Relaxed point defects in Y10AlGe5 (Amm2)

Each is one defect in a periodic cell, named by the atoms that it adds and removes. Nearby atoms may have rearranged, and its site needn't be the most stable one. Unless it was free, the lattice is the bulk crystal's, which may come from another functional.

One interstitial N atom (Al3Ge15NY30), relaxed in r2SCAN with the lattice free:
49
Lattice="-0.0049 0 -8.5047 0.0024 7.3789 4.2523 19.4981 14.7578 17.0201" pbc="T T T"
Y 0.026 5.578 -5.258
Y 1.622 2.359 -4.22
Y 3.208 5.582 -3.17
Ge 0.071 4.459 -2.548
Ge 3.209 2.905 -1.635
Y 0.029 1.792 -1.006
Ge 3.388 7.374 -0.827
Y 4.884 4.801 0.037
Y 1.625 5.011 0.032
Y 4.884 9.948 0.037
Al 6.387 7.374 0.87
Ge 0.073 2.911 1.704
Ge 6.559 11.842 1.711
Y 3.32 7.374 2.253
Ge 3.212 4.465 2.618
Ge 9.71 10.287 2.62
Y 6.558 5.576 3.252
Y 6.558 9.173 3.252
Y 11.4 12.177 4.29
Y 8.141 12.374 4.286
Y 3.213 9.167 5.335
Y 9.751 9.162 5.336
Ge 6.561 10.286 5.964
Ge 13.049 10.308 5.981
Y 6.44 7.374 6.295
Y 9.84 14.753 6.507
Ge 9.712 11.841 6.872
Y 13.18 13.045 7.546
Y 13.18 16.462 7.546
Y 8.143 9.754 8.539
Y 11.403 9.951 8.543
N 14.646 14.753 8.564
Y 16.077 13.056 9.543
Y 16.077 16.451 9.543
Y 9.753 12.966 9.588
Ge 13.051 11.82 10.233
Y 13.059 14.753 10.466
Y 19.394 14.753 10.549
Ge 16.211 19.201 11.107
Ge 9.899 14.753 11.939
Ge 16.374 14.753 11.966
Y 14.636 12.352 12.793
Y 14.636 17.154 12.793
Y 17.865 17.344 12.795
Al 12.91 14.753 13.595
Al 19.34 14.753 13.625
Y 16.195 14.753 15.089
Ge 16.214 17.685 15.359
Y 17.868 19.542 17.048
